Relaxed structures: P-4m2 InGaP2(112) [zincblende (110)] on R-3m RbDyO2(10-11)

2 cells of InGaP2(112) on 4 of RbDyO2(10-11), with [11-1] along [2-31-1]; the film is strained by +4.4% and −3.8% in the plane and +0.6% along its normal. The learned potential PET-MAD placed the film on the substrate, for up to three pairs of terminations. DFT then relaxed up to 6 Å on each side of the interface, with the rest of the substrate held and the rest of the film rigid, and the same atoms of each slab alone.

The interface (28 Dy, 22 Ga, 22 In, 56 O, 44 P and 28 Rb atoms), relaxed in r2SCAN+rVV10:
200
Lattice="-5.1997 -6.5528 0 8.6661 -6.5528 0 0 0 57.6" pbc="T T F"
Rb 3.471 -8.578 6.891
Rb 1.738 -2.025 6.891
O -1.79 -7.353 8.583
O 5.143 -7.353 8.583
O 1.795 -7.32 8.554
O 0.062 -0.767 8.554
Dy -0.003 -6.357 9.445
Dy 6.93 -6.357 9.445
Dy -3.462 -6.253 9.525
Dy 3.471 -6.253 9.525
O 3.442 -11.501 10.229
O -1.707 -4.966 10.243
O 5.225 -4.966 10.243
O 1.709 -4.948 10.229
Rb 1.724 -9.341 10.56
Rb 5.206 -9.326 10.611
Rb -0.009 -2.788 10.56
Rb 3.473 -2.773 10.611
O -3.468 -7.061 11.547
O 0.004 -7.086 11.513
O 3.465 -7.061 11.547
O 6.937 -7.086 11.513
Dy 3.457 -12.311 12.359
Dy -1.724 -5.76 12.364
Dy 1.724 -5.758 12.359
Dy 5.208 -5.76 12.364
O 1.733 -11.065 13.186
O -3.467 -4.513 13.177
O 0 -4.512 13.186
O 3.466 -4.513 13.177
Rb 0 -8.845 13.83
Rb 3.466 -8.845 13.83
Rb -1.733 -2.292 13.83
Rb 1.733 -2.292 13.83
O -1.733 -6.623 14.499
O 1.733 -6.623 14.499
O 5.2 -6.623 14.499
O 0 -0.07 14.499
Dy -3.466 -5.339 15.314
Dy 0 -5.339 15.314
Dy 3.466 -5.339 15.314
Dy 6.933 -5.339 15.314
O 3.466 -10.608 16.128
O -1.733 -4.056 16.128
O 1.733 -4.056 16.128
O 5.2 -4.056 16.128
Rb -1.733 -8.387 16.797
Rb 1.733 -8.387 16.797
Rb 5.2 -8.387 16.797
Rb 0 -1.834 16.797
O -3.466 -6.165 17.466
O 0 -6.165 17.466
O 3.466 -6.165 17.466
O 6.933 -6.165 17.466
Dy 3.466 -11.434 18.28
Dy -1.733 -4.881 18.28
Dy 1.733 -4.881 18.28
Dy 5.2 -4.881 18.28
O 1.733 -10.15 19.095
O 5.2 -10.15 19.095
O 0 -3.597 19.095
O 3.466 -3.597 19.095
Rb 0 -7.928 19.764
Rb 3.466 -7.928 19.764
Rb 6.933 -7.928 19.764
Rb 1.733 -1.375 19.764
O 3.466 -12.259 20.433
O -1.733 -5.706 20.433
O 1.733 -5.706 20.433
O 5.2 -5.706 20.433
Dy 1.733 -10.975 21.247
Dy -3.466 -4.423 21.247
Dy 0 -4.423 21.247
Dy 3.466 -4.423 21.247
O 0 -9.692 22.061
O 3.466 -9.692 22.061
O -1.733 -3.139 22.061
O 1.733 -3.139 22.061
Rb -1.733 -7.47 22.73
Rb 1.733 -7.47 22.73
Rb 5.2 -7.47 22.73
Rb 0 -0.917 22.73
O 1.754 -11.808 23.397
O 0.024 -5.253 23.404
O -3.484 -5.225 23.368
O 3.442 -5.222 23.368
Dy 3.459 -10.54 24.173
Dy -1.72 -3.988 24.216
Dy 1.723 -3.974 24.186
Dy 5.205 -3.993 24.203
O 1.704 -9.276 25.028
O 5.236 -9.235 25.01
O 3.494 -2.67 24.999
O -0.032 -2.733 25.076
Rb -3.509 -6.955 25.539
Rb 3.459 -6.957 25.517
Rb 0.053 -6.948 26.198
O -1.762 -4.769 26.348
O 5.161 -4.758 26.337
O 3.512 -11.336 26.396
Rb 6.978 -6.965 26.362
O 1.781 -4.772 26.411
Dy 5.14 -9.969 27.045
Dy 3.417 -3.381 27.05
Dy 1.786 -10.01 27.091
Dy 0.069 -3.49 27.152
O 3.449 -8.686 27.431
O 1.694 -2.116 27.47
O 0.049 -9.045 28.198
O -1.727 -2.681 28.393
Rb 3.798 -6.466 28.735
Rb -2.854 -6.57 28.814
P 6.861 -6.286 30.007
Ga 6.601 -8.726 30.14
In -0.158 -8.665 30.236
P 0.034 -6.056 30.2
P 2.654 -3.235 30.214
P 4.231 -9.322 30.3
In 3.688 -11.664 30.85
Ga 2.036 -5.272 31.045
P -0.915 -3.048 32.103
In 5.867 -5.468 32.231
Ga -1.045 -5.428 32.234
In 1.505 -2.212 32.225
P 1.001 -9.486 32.363
Ga 3.304 -8.821 32.397
P 3.504 -6.448 32.374
P -3.343 -6.233 32.391
P -0.012 -6.331 34.215
P 4.393 -9.671 34.309
Ga -0.17 -8.735 34.306
In 6.782 -8.733 34.284
Ga 4.164 -12.041 34.362
P 7.054 -6.199 34.381
In 2.377 -5.405 34.406
P 2.708 -2.888 34.384
P 0.894 -9.618 36.271
P -3.439 -6.342 36.271
Ga 5.921 -5.449 36.346
Ga 1.588 -2.173 36.346
In 3.29 -8.716 36.353
P 3.618 -6.194 36.428
In -1.043 -5.439 36.353
P -0.715 -2.917 36.428
P 6.977 -6.32 38.288
P 2.644 -3.044 38.288
In 4.174 -11.97 38.37
P 4.502 -9.449 38.445
In -0.159 -8.694 38.37
Ga 6.805 -8.704 38.364
P 0.169 -6.172 38.445
Ga 2.472 -5.428 38.364
P 3.528 -6.299 40.306
P -0.805 -3.022 40.306
Ga 3.355 -8.683 40.381
Ga -0.978 -5.407 40.381
In 5.924 -5.396 40.388
In 1.591 -2.12 40.388
P 1.052 -9.427 40.462
P -3.281 -6.151 40.462
P 4.411 -9.554 42.323
P 0.078 -6.277 42.323
Ga 4.239 -11.938 42.398
Ga -0.094 -8.662 42.398
In 6.808 -8.651 42.405
In 2.475 -5.375 42.405
P 7.135 -6.13 42.48
P 2.802 -2.853 42.48
P 0.962 -9.533 44.34
P -3.371 -6.256 44.34
In 3.358 -8.63 44.422
In -0.975 -5.354 44.422
Ga 5.989 -5.364 44.416
Ga 1.656 -2.087 44.416
P 3.686 -6.108 44.497
P -0.647 -2.832 44.497
In 4.209 -11.894 46.408
In -0.124 -8.617 46.408
Ga 6.861 -8.61 46.412
P 7.005 -6.218 46.381
Ga 2.528 -5.333 46.412
P 2.672 -2.942 46.381
P 4.555 -9.369 46.525
P 0.222 -6.093 46.525
P 3.593 -6.218 48.361
P -0.741 -2.942 48.361
P 1.107 -9.343 48.51
Ga 3.407 -8.595 48.486
P -3.226 -6.067 48.51
Ga -0.926 -5.319 48.486
In 5.992 -5.313 48.554
In 1.659 -2.037 48.554
Ga 3.988 -11.608 50.04
Ga -0.345 -8.332 50.04
In 6.528 -8.399 50.129
In 2.195 -5.123 50.129
P 4.211 -9.335 50.606
P -0.122 -6.059 50.606
P 7.141 -6 50.742
P 2.808 -2.724 50.742

The strained slab of P-4m2 InGaP2(112) [zincblende (110)] alone (22 Ga, 22 In and 44 P atoms), relaxed in r2SCAN+rVV10:
88
Lattice="-5.1997 -6.5528 0 8.6661 -6.5528 0 0 0 34.56" pbc="T T F"
P 6.843 -6.334 6.909
P 2.51 -3.058 6.91
P 4.24 -9.277 7.055
P -0.093 -6.001 7.055
In 3.837 -11.741 7.53
In -0.496 -8.464 7.53
Ga 6.402 -8.523 7.638
Ga 2.069 -5.247 7.638
In 5.869 -5.444 9.101
In 1.535 -2.167 9.101
Ga 3.283 -8.728 9.165
P 3.462 -6.344 9.156
Ga -1.05 -5.452 9.164
P -0.872 -3.068 9.156
P 0.987 -9.468 9.297
P -3.346 -6.192 9.297
P 4.332 -9.599 11.138
P -0.001 -6.323 11.138
Ga 4.15 -11.989 11.244
Ga -0.183 -8.713 11.244
In 6.724 -8.677 11.26
P 7.034 -6.152 11.276
In 2.391 -5.401 11.26
P 2.701 -2.876 11.276
P 0.885 -9.589 13.168
P -3.448 -6.312 13.168
Ga 5.912 -5.42 13.243
Ga 1.579 -2.143 13.243
In 3.281 -8.686 13.25
P 3.609 -6.164 13.325
In -1.052 -5.41 13.25
P -0.724 -2.888 13.325
P 6.969 -6.291 15.185
P 2.635 -3.014 15.185
In 4.165 -11.941 15.268
P 4.493 -9.419 15.342
In -0.168 -8.665 15.268
Ga 6.796 -8.675 15.261
P 0.16 -6.143 15.342
Ga 2.463 -5.399 15.261
P 3.519 -6.269 17.203
P -0.814 -2.993 17.203
Ga 3.346 -8.653 17.278
Ga -0.987 -5.377 17.278
In 5.915 -5.367 17.285
In 1.582 -2.09 17.285
P 1.043 -9.398 17.36
P -3.29 -6.121 17.36
P 4.403 -9.524 19.22
P 0.07 -6.248 19.22
Ga 4.23 -11.909 19.295
Ga -0.103 -8.632 19.295
In 6.799 -8.622 19.302
In 2.466 -5.345 19.302
P 7.127 -6.1 19.377
P 2.793 -2.824 19.377
P 0.953 -9.503 21.237
P -3.38 -6.226 21.237
In 3.349 -8.6 21.32
In -0.984 -5.324 21.32
Ga 5.98 -5.334 21.313
Ga 1.647 -2.058 21.313
P 3.677 -6.079 21.394
P -0.656 -2.802 21.394
In 4.2 -11.864 23.305
In -0.133 -8.588 23.305
Ga 6.853 -8.58 23.309
P 6.996 -6.189 23.278
Ga 2.52 -5.304 23.309
P 2.663 -2.912 23.278
P 4.546 -9.34 23.422
P 0.213 -6.063 23.422
P 3.584 -6.189 25.258
P -0.749 -2.912 25.258
P 1.098 -9.314 25.408
Ga 3.399 -8.566 25.384
P -3.235 -6.037 25.408
Ga -0.934 -5.289 25.384
In 5.983 -5.283 25.451
In 1.65 -2.007 25.451
Ga 3.98 -11.579 26.937
Ga -0.354 -8.302 26.937
In 6.519 -8.37 27.026
In 2.186 -5.093 27.026
P 4.202 -9.306 27.504
P -0.131 -6.029 27.504
P 7.132 -5.97 27.64
P 2.799 -2.694 27.64
